Relaxed structures: I4/mmm SnF4(001) on F-43m ZnSe(100)

2 cells of SnF4(001) on 2 of ZnSe(100), with [1-10] along [001]; the film is strained by −1.8% and −1.8% in the plane and +0.6% along its normal. The learned potential PET-MAD placed the film on the substrate, for up to three pairs of terminations. DFT then relaxed up to 6 Å on each side of the interface, with the rest of the substrate held and the rest of the film rigid, and the same atoms of each slab alone.

The strained slab of I4/mmm SnF4(001) alone (40 F and 10 Sn atoms), relaxed in r2SCAN+rVV10:
50
Lattice="3.9914 3.9914 0 -3.9914 3.9914 0 0 0 33.6" pbc="T T F"
F -1.967 3.878 7.17
F 2.023 3.886 7.171
F -1.608 1.887 9.018
F 1.663 1.887 9.01
Sn -1.968 3.882 9.043
Sn 2.023 3.883 9.043
F 0.028 4.243 9.015
F 0.028 7.514 9.014
F -1.967 3.886 10.933
F 2.026 3.881 10.933
F 0.032 1.891 11.149
F 0.033 5.881 11.149
Sn 0.034 1.891 13.038
F 0.033 3.887 13.037
F -1.962 5.883 13.038
Sn 0.034 5.883 13.038
F 2.03 5.883 13.038
F 0.033 7.878 13.037
F 0.033 1.891 14.943
F 0.033 5.882 14.943
F -1.961 3.887 14.957
F 2.03 3.887 14.957
Sn -1.961 3.887 16.863
F 0.034 3.887 16.864
Sn 2.03 3.887 16.863
F -1.963 5.883 16.862
F 2.029 5.883 16.862
F 0.034 7.878 16.864
F 0.034 1.891 18.783
F -1.962 3.886 18.769
F 2.029 3.886 18.769
F 0.034 5.882 18.783
Sn 0.034 1.891 20.689
F 0.033 3.887 20.688
F -1.962 5.883 20.689
Sn 0.034 5.883 20.689
F 2.03 5.883 20.689
F 0.033 7.878 20.688
F 0.03 1.895 22.585
F 0.03 5.886 22.585
F -1.969 3.893 22.708
F 2.023 3.893 22.708
Sn -1.97 3.883 24.603
F 0.025 3.883 24.619
Sn 2.021 3.883 24.603
F -1.966 5.879 24.62
F 2.026 5.879 24.62
F 0.025 7.874 24.619
F -1.981 3.883 26.483
F 2.01 3.883 26.483

The interface (40 F, 14 Se, 10 Sn and 14 Zn atoms), relaxed in r2SCAN+rVV10:
78
Lattice="3.9914 3.9914 0 -3.9914 3.9914 0 0 0 56" pbc="T T F"
Se -0.01 1.993 7.346
Zn -0.003 0.492 9.072
Zn 0 3.499 9.069
Se -1.997 3.993 10.389
Se 1.991 3.994 10.392
Zn -1.974 5.989 11.819
Zn 1.976 5.99 11.821
Se 0 1.996 13.226
Se 0 5.987 13.226
Zn 0 0 14.637
Zn 0 3.991 14.637
Se -1.996 3.991 16.048
Se 1.996 3.991 16.048
Zn -1.996 1.996 17.459
Zn 1.996 1.996 17.459
Se 0 1.996 18.871
Se 0 5.987 18.871
Zn 0 0 20.282
Zn 0 3.991 20.282
Se -1.995 3.988 21.705
Se 1.996 3.989 21.68
Zn 1.999 2.019 23.103
Zn 1.999 5.957 23.106
Se 0.005 1.992 24.531
Se 0.003 5.985 24.531
Zn -3.491 3.989 25.862
Zn -0.487 3.99 25.86
Se -1.988 3.972 27.584
F 0.014 1.967 29.343
F 0.027 5.943 29.342
Sn 0.022 1.958 31.221
F -1.974 2.29 31.183
F 0.36 3.954 31.18
F 3.676 3.954 31.167
F -1.974 5.617 31.176
Sn 0.022 5.949 31.22
F 0.028 1.953 33.111
F 0.025 5.953 33.11
F -1.965 3.953 33.253
F 2.023 3.954 33.252
Sn -1.967 3.955 35.144
F 0.028 3.954 35.144
Sn 2.024 3.955 35.144
F -1.969 5.95 35.143
F 2.023 5.95 35.143
F 0.028 7.946 35.144
F -1.968 3.954 37.05
F 2.023 3.954 37.05
F 0.028 1.959 37.063
F 0.028 5.95 37.063
Sn 0.028 1.959 38.969
F 0.027 3.954 38.968
F -1.968 5.95 38.97
Sn 0.028 5.95 38.969
F 2.024 5.95 38.97
F 0.027 7.946 38.968
F 0.027 1.958 40.875
F -1.967 3.954 40.889
F 2.024 3.954 40.889
F 0.027 5.95 40.875
Sn -1.967 3.955 42.795
F 0.028 3.954 42.795
Sn 2.024 3.955 42.795
F -1.969 5.95 42.794
F 2.023 5.95 42.794
F 0.028 7.946 42.795
F -1.972 3.958 44.691
F 2.02 3.958 44.691
F 0.021 1.965 44.814
F 0.021 5.957 44.814
Sn 0.019 1.955 46.709
F 0.024 3.951 46.726
F -1.977 5.946 46.725
Sn 0.019 5.946 46.709
F 2.014 5.946 46.725
F 0.024 7.943 46.726
F 0.009 1.955 48.59
F 0.009 5.947 48.59
